Relaxed structures from a DFT study of the aqueous cleavage of the Ge-H bond of GeH(SiH3)(OH)-H (a cluster model of SiGe) by OH⁻; 3 further explicit waters

They can include metastable forms and fragments. Learned potentials proposed many of the starting structures.

The reactants' complex (1 Ge, 13 H, 5 O and 1 Si atoms, charge -1, singlet), relaxed in B3LYP-D4 in a continuum of water:
20
pbc="F F F"
O -0.411 -0.515 0.752
Ge 0.457 -1.731 -0.219
Si 1.344 -0.675 -2.185
H -0.514 -2.88 -0.607
O 1.135 1.5 1.315
O -1.455 -1.297 3.011
O -2.102 0.864 -0.664
O -0.135 2.859 -0.783
H 0.535 0.695 1.137
H 1.599 -2.355 0.63
H 0.247 -0.093 -3.004
H 2.276 0.423 -1.812
H 2.089 -1.644 -3.034
H 0.875 1.825 2.189
H -1.029 -1.01 2.135
H -0.72 -1.342 3.639
H -1.464 0.284 -0.118
H -2.234 0.381 -1.492
H -0.88 2.22 -0.856
H 0.388 2.491 -0.035

The products' complex (1 Ge, 13 H, 5 O and 1 Si atoms, charge -1, singlet), relaxed in B3LYP-D4 in a continuum of water:
20
pbc="F F F"
O 1.332 -0.47 1.045
Ge -0.519 -0.357 1.182
Si -1.39 -2.529 0.63
H 1.3 -1.686 -1.907
O -1.106 0.883 0.094
O 0.004 3.217 0.195
O -1.365 0.06 -2.375
O 2.326 2.129 1.303
H 1.56 2.605 0.908
H -0.645 0.06 2.669
H -0.842 -2.973 -0.678
H -1.014 -3.527 1.665
H -2.872 -2.48 0.534
H 1.688 -1.06 -2.105
H -0.444 2.298 0.145
H 1.597 -0.8 0.171
H -1.255 0.375 -1.417
H -0.544 -0.417 -2.565
H 0.132 3.487 -0.726
H 2.056 1.185 1.235

An intermediate (1 Ge, 13 H, 5 O and 1 Si atoms, charge -1, singlet), relaxed in B3LYP-D4 in a continuum of water:
20
pbc="F F F"
O -1.099 -0.949 2.094
Ge -1.351 -0.639 0.082
Si 0.752 -1.637 -0.473
H -1.518 0.847 0.439
O -1.592 -0.033 -1.876
O 1.317 2.429 0.411
O 0.306 1.766 -2.137
O 1.015 0.568 2.501
H -0.929 -1.884 2.286
H -2.62 -1.519 0.032
H 0.633 -2.424 -1.733
H 1.797 -0.603 -0.696
H 1.245 -2.556 0.59
H -1.524 -0.775 -2.495
H 0.928 2.123 -0.437
H 1.162 1.713 1.067
H -0.105 2.56 -2.508
H -0.435 1.08 -2.094
H 0.227 -0.056 2.396
H 1.791 -0.01 2.552

An intermediate (1 Ge, 13 H, 5 O and 1 Si atoms, charge -1, singlet), relaxed in B3LYP-D4 in a continuum of water:
20
pbc="F F F"
O -2.334 0.999 1.393
Ge -1.906 0.009 -0.067
Si -0.549 1.297 -1.571
H 1.128 -0.598 1.508
O -0.99 -1.438 0.537
O 2.565 -1.018 -0.482
O 0.5 -2.612 -1.553
O 0.186 1.509 2.435
H -1.495 1.296 1.824
H -3.245 -0.539 -0.583
H 0.684 1.736 -0.874
H -1.313 2.489 -2.018
H -0.188 0.476 -2.753
H -0.116 -1.127 0.953
H 2.675 -0.159 -0.918
H 2.003 -0.816 0.334
H 1.298 -2.091 -1.313
H -0.149 -2.308 -0.881
H 0.64 2.229 1.971
H 0.603 0.666 2.059
